Relaxed point defects in LiLuMg6 (P-43m)

Each is one defect in a periodic cell, named by the atoms that it adds and removes. Nearby atoms may have rearranged, and its site needn't be the most stable one. Unless it was free, the lattice is the bulk crystal's, which may come from another functional.

One interstitial H atom (HLi4Lu4Mg24), relaxed in r2SCAN with the lattice free:
33
Lattice="9.0702 0 0 0 9.0702 0 0 0 9.0702" pbc="T T T"
Li 1.108 1.106 1.105
Mg 5.699 1.077 1.075
Mg 3.377 3.376 1.093
Mg 7.987 3.365 1.075
Mg 1.079 5.697 1.075
Mg 5.689 5.687 1.093
Mg 3.367 7.985 1.075
Li 7.958 7.956 1.105
Lu 5.723 3.341 3.339
Lu 3.343 5.721 3.339
Mg 3.377 1.095 3.374
Mg 7.987 1.077 3.363
Mg 1.096 3.376 3.374
Mg 7.97 5.687 3.374
Mg 1.079 7.985 3.363
Mg 5.689 7.968 3.374
H 4.533 4.531 4.529
Mg 1.079 1.077 5.696
Mg 5.689 1.095 5.685
Lu 3.343 3.341 5.719
Mg 7.97 3.376 5.685
Mg 1.096 5.687 5.685
Lu 5.723 5.721 5.719
Mg 3.377 7.968 5.685
Mg 7.987 7.985 5.696
Mg 3.367 1.077 7.984
Li 7.958 1.106 7.954
Mg 1.079 3.365 7.984
Mg 5.689 3.376 7.966
Mg 3.377 5.687 7.966
Mg 7.987 5.698 7.984
Li 1.108 7.956 7.954
Mg 5.699 7.985 7.984
